Relaxed crystal structures

Ni3O(OH)4 (C2/m), relaxed in r2SCAN+U:
{"group": "C2/m", "cell": {"a": 15.562, "b": 3.047, "c": 8.775, "beta": 109.5}, "sites": [["Ni", "2a", 0, 0, 0], ["Ni", "2c", 0, 0, 0.5], ["Ni", "4i", 0.599, 0, 0.2982], ["Ni", "4i", 0.1936, 0, 0.0955], ["O", "4i", 0.0036, 0, 0.2614], ["O", "4i", 0.5954, 0, 0.0636], ["O", "4i", 0.2116, 0, 0.8695], ["O", "4i", 0.8092, 0, 0.6681], ["O", "4i", 0.4082, 0, 0.4684], ["H", "4i", 0.94, 0, 0.1947], ["H", "4i", 0.1665, 0, 0.7636], ["H", "4i", 0.7556, 0, 0.5735], ["H", "4i", 0.354, 0, 0.3748]]}
